Relaxed structures from a DFT study of an adatom of Ni on free-standing monolayer 1T-HfSe2

They can include metastable forms and reference structures, such as a clean host or a free molecule. Learned potentials proposed many of the starting structures, and made any amorphous part.

A slab (Hf36NiSe72, charge +2, net moment 2 μB), relaxed in r2SCAN+rVV10:
109
Lattice="22.5286 0 0 -11.2643 19.5103 0 0 0 19" pbc="T T F"
Se 1.867 1.082 7.815
Se 5.631 1.091 7.818
Se 9.388 1.092 7.818
Se 13.144 1.091 7.817
Se 16.908 1.082 7.816
Se 20.652 1.084 7.797
Se -0.007 4.328 7.816
Se 3.774 4.347 7.801
Se 7.512 4.34 7.828
Se 11.264 4.34 7.827
Se 15.003 4.346 7.8
Se 18.782 4.328 7.816
Se -1.876 7.582 7.812
Se 1.883 7.583 7.818
Se 5.637 7.587 7.828
Se 9.388 7.588 7.836
Se 13.138 7.587 7.827
Se 16.893 7.583 7.817
Se -3.754 10.837 7.808
Se 0.001 10.837 7.809
Se 3.762 10.836 7.818
Se 7.513 10.836 7.828
Se 11.262 10.836 7.827
Se 15.014 10.836 7.817
Se -5.634 14.093 7.808
Se -1.876 14.091 7.806
Se 1.881 14.092 7.809
Se 5.639 14.089 7.818
Se 9.388 14.071 7.8
Se 13.136 14.09 7.818
Se -7.514 17.346 7.812
Se -3.756 17.344 7.809
Se 0.003 17.344 7.808
Se 3.761 17.346 7.811
Se 7.514 17.354 7.815
Se 11.262 17.354 7.815
Hf -1.876 3.273 9.344
Hf 1.939 3.287 9.31
Hf 16.837 3.287 9.311
Hf 9.388 16.189 9.31
Hf -11.245 19.501 9.343
Hf 7.493 19.5 9.344
Hf 5.66 3.249 9.392
Hf 13.116 3.249 9.39
Hf 9.388 3.253 9.385
Hf -3.756 6.523 9.372
Hf 0.004 6.523 9.373
Hf 3.767 6.529 9.392
Hf 7.516 6.507 9.4
Hf 11.26 6.507 9.399
Hf 15.01 6.529 9.39
Hf -5.627 9.766 9.366
Hf -1.877 9.763 9.368
Hf 1.874 9.766 9.367
Hf 5.634 9.755 9.386
Hf 9.388 9.75 9.399
Hf 13.142 9.755 9.385
Hf -7.498 13.006 9.366
Hf -3.75 13.01 9.365
Hf -0.003 13.009 9.366
Hf 3.744 13.006 9.367
Hf 7.494 12.986 9.391
Hf 11.282 12.986 9.391
Hf -9.371 16.247 9.373
Hf 5.617 16.247 9.372
Hf -5.625 16.256 9.367
Hf -1.877 16.255 9.365
Hf 1.871 16.255 9.367
Hf -7.49 19.504 9.373
Hf -3.747 19.502 9.367
Hf -0.006 19.502 9.366
Hf 3.737 19.503 9.372
Se 3.741 2.173 10.921
Se 7.51 2.159 10.942
Se 11.266 2.159 10.942
Se 15.035 2.173 10.921
Se -1.877 5.402 10.927
Se 1.875 5.404 10.921
Se 5.628 5.417 10.943
Se 13.148 5.417 10.941
Se 16.9 5.405 10.921
Se -3.752 8.67 10.931
Se -0.002 8.67 10.931
Se 3.747 8.676 10.943
Se 15.029 8.676 10.942
Se -5.629 11.925 10.928
Se -1.877 11.923 10.926
Se 1.875 11.925 10.928
Se 5.625 11.929 10.942
Se 9.388 11.929 10.942
Se 13.151 11.929 10.942
Se -7.509 15.178 10.931
Se -3.754 15.175 10.926
Se 0.001 15.175 10.926
Se 3.756 15.178 10.931
Se 7.522 15.186 10.921
Se 11.253 15.186 10.921
Se -9.402 18.436 10.927
Se -5.634 18.426 10.931
Se -1.876 18.424 10.928
Se 1.881 18.426 10.93
Se 5.648 18.436 10.926
Se 0.075 2.211 11.005
Se 18.701 2.211 11.006
Se 9.388 5.414 10.951
Se 7.506 8.674 10.951
Se 11.27 8.674 10.951
Se 9.388 18.341 11.005
Ni 20.653 1.084 11.203

A slab (Hf36NiSe72, charge +2), relaxed in r2SCAN+rVV10:
109
Lattice="22.5286 0 0 -11.2643 19.5103 0 0 0 19" pbc="T T F"
Se 20.651 1.082 7.819
Se 3.762 4.34 7.842
Se 15.014 4.34 7.847
Se -3.754 10.836 7.845
Se 0 10.837 7.844
Se 3.758 10.836 7.847
Se 15.017 10.836 7.849
Se -5.634 14.093 7.844
Se -1.877 14.092 7.842
Se 1.88 14.094 7.844
Se 5.638 14.092 7.85
Se 9.388 14.082 7.84
Se -3.757 17.345 7.847
Se 0.004 17.345 7.847
Se 1.866 1.082 7.858
Se 5.627 1.086 7.855
Se 9.388 1.087 7.854
Se 13.149 1.087 7.858
Se 16.908 1.084 7.862
Se -0.011 4.328 7.857
Se 7.509 4.334 7.857
Se 11.267 4.334 7.859
Se 18.784 4.328 7.86
Se -1.878 7.58 7.854
Se 1.877 7.581 7.852
Se 5.634 7.584 7.854
Se 9.388 7.582 7.858
Se 13.141 7.584 7.857
Se 16.897 7.581 7.855
Se 7.512 10.837 7.851
Se 11.263 10.837 7.853
Se 13.137 14.091 7.85
Se -7.516 17.347 7.852
Se 3.763 17.348 7.853
Se 7.516 17.355 7.859
Se 11.259 17.355 7.858
Hf 5.647 3.25 9.422
Hf -1.876 3.253 9.408
Hf 1.91 3.271 9.365
Hf 9.387 3.252 9.418
Hf 13.127 3.25 9.425
Hf 16.864 3.271 9.371
Hf -3.756 6.511 9.416
Hf 0.003 6.513 9.413
Hf 3.759 6.517 9.42
Hf 7.513 6.506 9.421
Hf 11.263 6.506 9.423
Hf 15.016 6.517 9.424
Hf -5.629 9.76 9.404
Hf -1.877 9.756 9.406
Hf 1.875 9.761 9.402
Hf 5.633 9.752 9.41
Hf 9.388 9.751 9.416
Hf 13.142 9.752 9.412
Hf -7.503 13.004 9.401
Hf -3.752 13.006 9.401
Hf -0.002 13.006 9.4
Hf 3.75 13.005 9.399
Hf 7.499 12.991 9.416
Hf 11.276 12.991 9.417
Hf -9.379 16.25 9.411
Hf 9.388 16.21 9.366
Hf -5.63 16.254 9.406
Hf -1.877 16.254 9.402
Hf 1.875 16.255 9.406
Hf 5.625 16.251 9.412
Hf -11.261 19.507 9.401
Hf -7.5 19.506 9.415
Hf -3.751 19.504 9.407
Hf -0.002 19.504 9.408
Hf 3.747 19.506 9.418
Hf 7.509 19.508 9.402
Se 0.075 2.213 11.042
Se 3.744 2.171 10.964
Se 7.509 2.16 10.975
Se 11.265 2.16 10.976
Se 15.031 2.171 10.969
Se 18.701 2.213 11.045
Se -1.877 5.405 10.974
Se 1.88 5.413 10.963
Se 5.629 5.416 10.972
Se 9.387 5.415 10.977
Se 13.144 5.417 10.976
Se 16.895 5.414 10.967
Se -3.753 8.671 10.969
Se 0 8.67 10.967
Se 3.752 8.676 10.97
Se 7.507 8.671 10.973
Se 11.267 8.671 10.975
Se 15.023 8.677 10.974
Se -5.63 11.924 10.963
Se -1.876 11.924 10.962
Se 1.877 11.923 10.961
Se 5.628 11.924 10.969
Se 9.387 11.92 10.969
Se 13.147 11.924 10.971
Se -7.51 15.173 10.967
Se -3.754 15.173 10.962
Se 0.001 15.173 10.962
Se 3.756 15.172 10.966
Se 7.517 15.174 10.961
Se 11.258 15.173 10.962
Se -9.401 18.426 10.971
Se -5.635 18.424 10.97
Se -1.877 18.422 10.966
Se 1.88 18.423 10.971
Se 5.647 18.426 10.973
Se 9.388 18.33 11.054
Ni 20.652 1.072 11.181

A slab (Hf36NiSe72), relaxed in r2SCAN+rVV10:
109
Lattice="22.5286 0 0 -11.2643 19.5103 0 0 0 19" pbc="T T F"
Se 5.624 1.079 7.845
Se 9.383 1.08 7.833
Se 13.147 1.08 7.832
Se 16.906 1.079 7.844
Se 7.504 4.334 7.832
Se 11.265 4.336 7.827
Se 15.026 4.334 7.832
Se 5.625 7.592 7.843
Se 9.386 7.593 7.832
Se 13.144 7.594 7.832
Se 16.905 7.592 7.844
Se 11.265 10.849 7.845
Se 0.001 17.334 7.843
Se 11.266 17.343 7.847
Se 1.861 1.074 7.885
Se 20.669 1.074 7.885
Se 0.001 4.328 7.873
Se 3.743 4.331 7.856
Se 18.787 4.332 7.856
Se -1.872 7.587 7.857
Se 1.873 7.587 7.856
Se -3.752 10.843 7.856
Se 0.001 10.839 7.856
Se 3.753 10.843 7.855
Se 7.508 10.852 7.855
Se 15.022 10.852 7.856
Se -5.638 14.095 7.873
Se -1.88 14.087 7.856
Se 1.88 14.087 7.855
Se 5.64 14.095 7.871
Se 9.388 14.111 7.884
Se 13.142 14.111 7.885
Se -7.526 17.333 7.885
Se -3.764 17.334 7.856
Se 3.766 17.334 7.855
Se 7.528 17.333 7.884
Hf 3.762 0.003 9.393
Hf 11.265 0.001 9.386
Hf 18.77 0.003 9.392
Hf 1.88 3.247 9.432
Hf 20.651 3.248 9.433
Hf 5.631 3.256 9.402
Hf 9.387 3.252 9.383
Hf 13.143 3.252 9.383
Hf 16.899 3.256 9.402
Hf -3.753 6.504 9.407
Hf 0.001 6.501 9.419
Hf 3.754 6.503 9.406
Hf 7.511 6.504 9.386
Hf 11.265 6.504 9.383
Hf 15.019 6.503 9.387
Hf -5.631 9.756 9.407
Hf -1.876 9.755 9.413
Hf 1.878 9.756 9.413
Hf 5.632 9.755 9.405
Hf 9.384 9.756 9.401
Hf 13.146 9.754 9.402
Hf -3.756 13.008 9.418
Hf 0.001 13.006 9.413
Hf 3.758 13.008 9.417
Hf 7.513 13.007 9.432
Hf 11.265 13.002 9.392
Hf 15.016 13.007 9.433
Hf -5.634 16.26 9.433
Hf -1.877 16.258 9.406
Hf 1.878 16.258 9.405
Hf 5.635 16.262 9.432
Hf -3.751 19.507 9.402
Hf 3.753 19.507 9.401
Hf 9.402 16.267 9.462
Hf 13.127 16.268 9.464
Hf 11.265 19.493 9.464
Se 7.517 2.172 10.949
Se 11.265 2.17 10.94
Se 15.014 2.171 10.948
Se 9.389 5.419 10.94
Se 13.141 5.419 10.941
Se 11.265 8.664 10.949
Se 0.001 2.173 10.998
Se 3.773 2.173 10.97
Se 18.757 2.173 10.97
Se -1.881 5.425 10.976
Se 1.883 5.426 10.976
Se 5.641 5.423 10.954
Se 16.89 5.423 10.954
Se -3.756 8.67 10.966
Se 0.001 8.673 10.971
Se 3.758 8.671 10.965
Se 7.511 8.663 10.953
Se 15.018 8.663 10.954
Se -5.628 11.916 10.976
Se -1.875 11.923 10.971
Se 1.877 11.922 10.97
Se 5.63 11.916 10.974
Se 9.391 11.905 10.969
Se 13.138 11.906 10.969
Se -7.505 15.173 10.998
Se -3.746 15.176 10.976
Se 0.001 15.177 10.965
Se 3.748 15.175 10.974
Se 7.506 15.173 10.996
Se -5.618 18.439 10.97
Se -1.87 18.432 10.954
Se 1.872 18.431 10.953
Se 5.619 18.439 10.969
Se 11.265 15.069 11.067
Se -9.295 18.479 11.067
Se 9.296 18.479 11.066
Ni 11.264 17.342 11.173

A slab (Hf36NiSe72, charge +1, net moment 1 μB), relaxed in r2SCAN+rVV10:
109
Lattice="22.5286 0 0 -11.2643 19.5103 0 0 0 19" pbc="T T F"
Se 1.862 1.08 7.833
Se 5.638 1.089 7.809
Se 9.383 1.082 7.822
Se 13.143 1.082 7.819
Se 16.889 1.092 7.807
Se 20.666 1.078 7.833
Se 0 4.332 7.824
Se 3.752 4.332 7.823
Se 7.508 4.332 7.819
Se 11.261 4.33 7.818
Se 15.016 4.333 7.812
Se 18.776 4.333 7.816
Se -1.874 7.589 7.81
Se 1.877 7.589 7.813
Se 5.633 7.587 7.813
Se 9.387 7.587 7.812
Se 13.139 7.585 7.809
Se 16.896 7.588 7.807
Se -3.753 10.845 7.81
Se 0.002 10.843 7.811
Se 3.756 10.845 7.812
Se 7.514 10.844 7.817
Se 11.266 10.826 7.8
Se 15.017 10.843 7.813
Se -5.638 14.097 7.825
Se -1.879 14.094 7.816
Se 1.881 14.094 7.815
Se 5.641 14.098 7.823
Se 9.396 14.106 7.835
Se 13.138 14.109 7.835
Se -7.523 17.337 7.836
Se -3.762 17.344 7.828
Se -0.001 17.345 7.82
Se 3.762 17.345 7.825
Se 7.525 17.345 7.837
Se 11.265 17.344 7.819
Hf 3.795 0.025 9.329
Hf 18.729 0.031 9.331
Hf 11.265 12.945 9.326
Hf -0.001 0.017 9.386
Hf 11.264 0.002 9.378
Hf 15 0 9.386
Hf -1.882 3.269 9.384
Hf 1.88 3.267 9.387
Hf 5.636 3.272 9.388
Hf 9.39 3.255 9.384
Hf 13.14 3.256 9.378
Hf 16.891 3.274 9.381
Hf -3.753 6.513 9.363
Hf -0.001 6.509 9.371
Hf 3.751 6.512 9.368
Hf 7.51 6.502 9.371
Hf 11.266 6.499 9.373
Hf 15.019 6.503 9.364
Hf 9.376 9.736 9.379
Hf 13.156 9.737 9.376
Hf -5.625 9.754 9.361
Hf -1.875 9.758 9.367
Hf 1.875 9.758 9.369
Hf 5.626 9.755 9.364
Hf -7.5 12.995 9.382
Hf -3.752 13.004 9.373
Hf 0 13.005 9.371
Hf 3.752 13.006 9.373
Hf 7.5 12.998 9.382
Hf -9.376 16.254 9.383
Hf -5.621 16.253 9.39
Hf -1.874 16.253 9.374
Hf 1.875 16.254 9.372
Hf 5.622 16.256 9.388
Hf 9.38 16.256 9.375
Hf -3.737 19.508 9.391
Se -0.005 2.166 10.945
Se 3.759 2.162 10.928
Se 7.507 2.168 10.936
Se 11.264 2.166 10.935
Se 15.018 2.171 10.932
Se 18.763 2.172 10.925
Se -1.88 5.427 10.932
Se 1.876 5.426 10.935
Se 5.63 5.428 10.934
Se 9.385 5.422 10.932
Se 13.144 5.422 10.929
Se 16.897 5.43 10.928
Se -3.754 8.673 10.923
Se 0 8.675 10.927
Se 3.755 8.675 10.927
Se 7.506 8.673 10.93
Se 11.265 8.668 10.926
Se 15.025 8.669 10.926
Se -5.63 11.918 10.931
Se -1.876 11.923 10.928
Se 1.879 11.925 10.929
Se 5.633 11.921 10.933
Se 9.398 11.921 10.924
Se 13.137 11.911 10.922
Se -7.519 15.171 10.945
Se -3.754 15.172 10.939
Se 0.001 15.174 10.932
Se 3.755 15.175 10.937
Se 7.518 15.175 10.941
Se -5.645 18.436 10.931
Se -1.875 18.423 10.939
Se 1.878 18.424 10.937
Se 5.644 18.437 10.93
Se 11.27 15.057 11.041
Se -9.321 18.472 11.006
Se 9.309 18.486 11.025
Ni 11.246 17.308 11.2

A slab (Hf36NiSe72, charge +1, net moment 1 μB), relaxed in r2SCAN+rVV10:
109
Lattice="22.5286 0 0 -11.2643 19.5103 0 0 0 19" pbc="T T F"
Se 1.939 1.12 7.606
Se 20.601 1.116 7.582
Se 18.732 4.357 7.633
Se -1.881 7.593 7.64
Se -3.758 10.838 7.644
Se 0.007 10.843 7.648
Se 13.139 14.045 7.635
Se -5.629 14.085 7.639
Se -1.871 14.095 7.648
Se 11.267 17.284 7.584
Se 5.655 1.103 7.676
Se 9.391 1.096 7.687
Se 13.136 1.094 7.679
Se 16.87 1.104 7.652
Se 0.008 4.333 7.652
Se 3.783 4.347 7.677
Se 7.512 4.337 7.704
Se 11.255 4.337 7.698
Se 14.998 4.341 7.676
Se 1.891 7.59 7.658
Se 5.644 7.585 7.688
Se 9.384 7.58 7.699
Se 13.127 7.58 7.683
Se 16.877 7.589 7.656
Se 3.767 10.839 7.666
Se 7.515 10.83 7.681
Se 11.258 10.82 7.678
Se 15.011 10.822 7.657
Se 1.885 14.096 7.655
Se 5.641 14.089 7.662
Se 9.391 14.058 7.653
Se -7.508 17.351 7.652
Se -3.746 17.353 7.658
Se 0.006 17.353 7.665
Se 3.758 17.351 7.662
Se 7.525 17.352 7.669
Hf 0.005 0.004 8.917
Hf 3.81 0.006 9.197
Hf 11.265 0 9.238
Hf 14.998 0.002 9.228
Hf 18.721 0.029 9.178
Hf 1.911 3.295 9.195
Hf 13.133 3.258 9.25
Hf 16.868 3.272 9.229
Hf 20.601 3.3 9.152
Hf -3.766 6.528 9.202
Hf -0.005 6.528 9.196
Hf 3.761 6.525 9.237
Hf 15.011 6.51 9.235
Hf 13.144 9.744 9.236
Hf -5.632 9.755 9.211
Hf -1.877 9.765 9.198
Hf 1.877 9.765 9.21
Hf 5.632 9.755 9.238
Hf -7.493 12.984 9.204
Hf -3.745 13.002 9.197
Hf 0.003 13.009 9.206
Hf 3.752 13.008 9.215
Hf 7.498 12.988 9.23
Hf 11.269 12.97 9.232
Hf -5.614 16.241 9.196
Hf 9.386 16.195 9.178
Hf 13.158 16.191 9.152
Hf -1.869 16.254 9.21
Hf 1.876 16.256 9.215
Hf 5.624 16.255 9.211
Hf -3.732 19.505 9.235
Hf 5.654 3.264 9.268
Hf 9.393 3.255 9.264
Hf 7.515 6.507 9.264
Hf 11.263 6.503 9.261
Hf 9.387 9.744 9.252
Se 18.787 2.174 10.745
Se -1.888 5.428 10.742
Se -7.507 15.161 10.743
Se 11.276 15.185 10.747
Se 9.383 18.425 10.746
Se -0.046 2.24 10.752
Se 3.727 2.152 10.772
Se 7.508 2.155 10.811
Se 11.268 2.159 10.809
Se 15.025 2.167 10.791
Se 1.864 5.424 10.769
Se 5.62 5.424 10.812
Se 9.386 5.419 10.82
Se 13.147 5.421 10.806
Se 16.904 5.428 10.778
Se -3.749 8.679 10.764
Se -0.004 8.674 10.762
Se 3.744 8.682 10.789
Se 7.503 8.679 10.81
Se 11.269 8.675 10.807
Se 15.029 8.677 10.787
Se -5.623 11.924 10.764
Se -1.876 11.924 10.761
Se 1.876 11.927 10.77
Se 5.628 11.932 10.788
Se 9.389 11.929 10.793
Se 13.153 11.925 10.78
Se -3.755 15.17 10.762
Se 0.003 15.172 10.77
Se 3.762 15.179 10.774
Se 7.524 15.184 10.765
Se -9.347 18.351 10.752
Se -5.635 18.414 10.768
Se -1.874 18.413 10.789
Se 1.883 18.42 10.787
Se 5.647 18.435 10.764
Ni 0.049 0.03 11.418

A slab (Hf36NiSe72, charge +2, net moment 2 μB), relaxed in HSE06:
109
Lattice="22.623 0 0 -11.3115 19.5921 0 0 0 19" pbc="T T F"
Se 1.954 1.128 7.431
Se 20.669 1.128 7.431
Se 11.312 17.337 7.431
Se 5.712 1.129 7.546
Se 16.911 1.129 7.546
Se 3.834 4.383 7.546
Se 18.789 4.383 7.546
Se 9.433 14.081 7.545
Se 13.19 14.081 7.545
Se 9.437 1.108 7.603
Se 13.186 1.108 7.603
Se 0 4.33 7.56
Se 7.569 4.37 7.614
Se 11.312 4.364 7.635
Se 15.054 4.37 7.615
Se -1.899 7.617 7.567
Se 1.899 7.617 7.566
Se 5.678 7.619 7.603
Se 9.436 7.614 7.634
Se 13.188 7.614 7.634
Se 16.945 7.619 7.603
Se -3.782 10.878 7.58
Se 0 10.883 7.563
Se 3.782 10.878 7.579
Se 7.553 10.866 7.602
Se 11.312 10.852 7.614
Se 15.071 10.865 7.603
Se -5.664 14.14 7.566
Se 5.665 14.14 7.566
Se -1.886 14.151 7.563
Se 1.886 14.151 7.563
Se -7.561 17.427 7.559
Se -3.766 17.428 7.566
Se 0 17.429 7.58
Se 3.766 17.428 7.566
Se 7.562 17.427 7.559
Hf 0 0 8.688
Hf 3.874 0.052 9.028
Hf 18.749 0.052 9.029
Hf 1.982 3.328 9.029
Hf 20.642 3.329 9.029
Hf 9.42 16.211 9.028
Hf 13.203 16.211 9.028
Hf 0 6.548 9.1
Hf -3.787 6.571 9.146
Hf 3.787 6.57 9.145
Hf -1.88 9.806 9.122
Hf 1.88 9.806 9.122
Hf -7.514 13.027 9.145
Hf 7.515 13.027 9.145
Hf -3.759 13.061 9.122
Hf 0 13.062 9.124
Hf 3.759 13.061 9.121
Hf -5.641 16.318 9.1
Hf -1.879 16.317 9.122
Hf 1.88 16.317 9.122
Hf 5.641 16.318 9.099
Hf -3.728 19.587 9.145
Hf 3.728 19.587 9.145
Hf 5.714 3.299 9.164
Hf 9.444 3.273 9.194
Hf 13.18 3.273 9.195
Hf 16.91 3.299 9.165
Hf 7.556 6.542 9.194
Hf 11.311 6.531 9.212
Hf 15.067 6.542 9.195
Hf -5.653 9.798 9.157
Hf 5.653 9.798 9.156
Hf 9.424 9.777 9.194
Hf 13.199 9.777 9.194
Hf 11.312 12.994 9.164
Hf 0 19.589 9.157
Se 0 2.126 10.575
Se 3.75 2.165 10.636
Se 18.873 2.165 10.637
Se 11.312 15.263 10.636
Se -9.469 18.529 10.574
Se 9.471 18.529 10.574
Se 7.534 2.164 10.723
Se 11.311 2.16 10.743
Se 15.089 2.164 10.723
Se -1.878 5.405 10.655
Se 1.878 5.405 10.654
Se 5.641 5.443 10.723
Se 16.982 5.443 10.724
Se -3.755 8.71 10.707
Se 0 8.692 10.678
Se 3.756 8.71 10.707
Se 7.527 8.716 10.742
Se 15.097 8.716 10.743
Se -5.646 11.985 10.707
Se -1.884 11.974 10.684
Se 1.884 11.974 10.684
Se 5.647 11.985 10.706
Se 9.419 11.986 10.723
Se 13.204 11.986 10.723
Se -3.784 15.247 10.677
Se 0 15.237 10.684
Se 3.785 15.246 10.677
Se -7.57 15.263 10.654
Se 7.57 15.264 10.654
Se -5.692 18.517 10.654
Se -1.891 18.49 10.707
Se 1.891 18.489 10.707
Se 5.692 18.516 10.654
Se 9.421 5.44 10.759
Se 13.202 5.44 10.76
Se 11.312 8.713 10.759
Ni 0.001 0 11.569

A slab (Hf36NiSe72, charge +2, net moment 2 μB), relaxed in HSE06:
109
Lattice="22.623 0 0 -11.3115 19.5921 0 0 0 19" pbc="T T F"
Se 1.858 1.072 7.719
Se 5.649 1.085 7.682
Se 9.427 1.088 7.671
Se 13.203 1.089 7.68
Se 16.992 1.077 7.711
Se -0.018 4.339 7.706
Se 18.875 4.338 7.712
Se 3.789 4.36 7.653
Se 7.544 4.352 7.667
Se 11.317 4.352 7.671
Se 15.075 4.358 7.663
Se -1.885 7.61 7.683
Se 1.883 7.615 7.671
Se 5.66 7.618 7.661
Se 9.43 7.617 7.667
Se 13.201 7.615 7.671
Se 16.971 7.614 7.68
Se -3.768 10.884 7.669
Se -0.003 10.883 7.665
Se 3.772 10.884 7.661
Se 7.545 10.882 7.661
Se 11.315 10.883 7.667
Se 15.083 10.885 7.67
Se 9.43 14.131 7.653
Se -5.656 14.155 7.673
Se -1.886 14.151 7.666
Se 1.886 14.154 7.665
Se 5.659 14.154 7.67
Se 13.196 14.158 7.681
Se -7.55 17.421 7.694
Se -3.775 17.413 7.673
Se 0.002 17.414 7.669
Se 3.779 17.42 7.683
Se 7.545 17.438 7.706
Se 11.312 17.447 7.718
Se 20.741 1.087 7.776
Hf 1.96 3.304 9.18
Hf 5.689 3.264 9.241
Hf 9.429 3.266 9.228
Hf 13.169 3.262 9.247
Hf 16.901 3.304 9.19
Hf 7.549 6.533 9.23
Hf 11.309 6.532 9.235
Hf -3.776 6.553 9.249
Hf 0.01 6.555 9.245
Hf 3.785 6.558 9.234
Hf 15.072 6.557 9.247
Hf -5.652 9.807 9.226
Hf -1.886 9.805 9.23
Hf 1.883 9.807 9.219
Hf 5.658 9.795 9.219
Hf 9.428 9.789 9.23
Hf 13.198 9.794 9.228
Hf 7.524 13.035 9.234
Hf 11.33 13.034 9.241
Hf -7.531 13.06 9.228
Hf -3.768 13.065 9.229
Hf -0.004 13.064 9.224
Hf 3.76 13.058 9.219
Hf 9.431 16.242 9.179
Hf -5.652 16.325 9.24
Hf -1.887 16.323 9.229
Hf 1.877 16.323 9.23
Hf 5.64 16.306 9.245
Hf -3.765 19.585 9.228
Hf -0.008 19.584 9.226
Hf 3.749 19.586 9.249
Hf -1.88 3.306 9.279
Hf -9.415 16.312 9.256
Hf -11.293 19.581 9.304
Hf -7.523 19.59 9.257
Hf 7.508 19.567 9.278
Se 3.772 2.196 10.791
Se 7.546 2.175 10.795
Se 11.306 2.172 10.796
Se 15.084 2.189 10.792
Se 1.901 5.444 10.782
Se 5.658 5.448 10.785
Se 9.425 5.442 10.789
Se 13.192 5.445 10.793
Se 16.958 5.435 10.792
Se -1.885 5.462 10.824
Se -3.772 8.717 10.799
Se 0.003 8.717 10.795
Se 3.77 8.716 10.786
Se 7.538 8.71 10.785
Se 11.311 8.709 10.789
Se 15.083 8.716 10.796
Se -5.655 11.975 10.791
Se -1.884 11.976 10.789
Se 1.884 11.974 10.784
Se 5.648 11.97 10.786
Se 9.423 11.969 10.785
Se 13.201 11.97 10.795
Se -7.538 15.233 10.804
Se -3.768 15.237 10.794
Se -0.002 15.236 10.789
Se 3.764 15.231 10.795
Se 7.548 15.225 10.782
Se 11.295 15.228 10.79
Se -9.418 18.499 10.837
Se -5.649 18.504 10.804
Se -1.886 18.502 10.791
Se 1.877 18.501 10.799
Se 5.639 18.494 10.824
Se 18.782 2.218 10.89
Se 0.096 2.259 10.9
Se 9.403 18.38 10.9
Ni 20.773 1.069 11.347

A slab (Hf36NiSe72, charge +1, net moment 1 μB), relaxed in HSE06:
109
Lattice="22.623 0 0 -11.3115 19.5921 0 0 0 19" pbc="T T F"
Se 1.862 1.074 7.73
Se 5.661 1.09 7.677
Se 9.42 1.084 7.68
Se 13.196 1.084 7.675
Se 16.953 1.094 7.667
Se 20.76 1.074 7.725
Se 0.001 4.346 7.701
Se 3.765 4.348 7.695
Se 7.535 4.349 7.679
Se 18.858 4.35 7.683
Se 11.307 4.35 7.672
Se 15.08 4.351 7.667
Se -1.879 7.62 7.68
Se 1.884 7.62 7.685
Se 5.653 7.621 7.683
Se 9.423 7.62 7.674
Se 13.194 7.618 7.667
Se 16.97 7.62 7.67
Se -3.767 10.889 7.68
Se 0.004 10.886 7.684
Se 3.772 10.891 7.69
Se 7.542 10.896 7.696
Se 11.31 10.87 7.667
Se 15.082 10.891 7.683
Se -1.885 14.148 7.687
Se 1.892 14.147 7.691
Se -5.662 14.154 7.703
Se 5.667 14.156 7.713
Se 9.429 14.183 7.739
Se 13.196 14.176 7.727
Se -7.565 17.4 7.732
Se -3.778 17.412 7.697
Se 0.001 17.411 7.685
Se 3.78 17.41 7.698
Se 7.57 17.4 7.739
Se 11.31 17.413 7.797
Hf 3.833 0.035 9.205
Hf 11.31 0 9.235
Hf 18.782 0.038 9.197
Hf 9.43 3.267 9.239
Hf 13.191 3.268 9.232
Hf 16.955 3.292 9.243
Hf -3.768 6.541 9.229
Hf 0 6.537 9.245
Hf 3.767 6.54 9.239
Hf 7.541 6.528 9.233
Hf 11.311 6.524 9.231
Hf 15.08 6.529 9.222
Hf -5.645 9.792 9.229
Hf -1.88 9.798 9.239
Hf 1.883 9.799 9.245
Hf 5.648 9.795 9.241
Hf 9.41 9.771 9.25
Hf 13.214 9.771 9.243
Hf 11.31 12.981 9.198
Hf -3.764 13.057 9.246
Hf 0.002 13.057 9.246
Hf -1.877 16.318 9.241
Hf 1.881 16.319 9.243
Hf -0.004 0.038 9.304
Hf -1.896 3.287 9.261
Hf 1.89 3.285 9.266
Hf 5.665 3.29 9.257
Hf -7.527 13.04 9.263
Hf 7.533 13.049 9.275
Hf 3.769 13.06 9.256
Hf -9.394 16.304 9.307
Hf -5.635 16.32 9.269
Hf 5.641 16.325 9.275
Hf 9.412 16.318 9.326
Hf -3.744 19.587 9.258
Hf 3.74 19.59 9.252
Se -0.004 2.198 10.841
Se 3.782 2.17 10.804
Se 7.546 2.179 10.8
Se 11.312 2.177 10.792
Se 15.076 2.183 10.791
Se 18.831 2.183 10.794
Se 5.657 5.449 10.804
Se 9.427 5.442 10.791
Se 13.198 5.443 10.786
Se -1.891 5.453 10.806
Se 1.887 5.451 10.812
Se 16.964 5.451 10.791
Se -3.771 8.706 10.794
Se -0.001 8.709 10.802
Se 3.771 8.707 10.803
Se 7.538 8.701 10.802
Se 11.314 8.698 10.79
Se 15.088 8.699 10.791
Se 13.191 11.95 10.794
Se -5.649 11.961 10.808
Se -1.883 11.97 10.803
Se 1.884 11.971 10.808
Se 5.653 11.964 10.818
Se 9.443 11.958 10.804
Se -7.525 15.223 10.843
Se -3.761 15.233 10.814
Se 0 15.237 10.805
Se 3.762 15.238 10.819
Se -5.656 18.516 10.805
Se -1.878 18.501 10.805
Se 1.879 18.504 10.804
Se 5.652 18.525 10.804
Se 11.334 15.105 10.921
Se 7.53 15.231 10.853
Se -9.353 18.546 10.904
Se 9.323 18.589 10.92
Ni 11.27 17.389 11.333
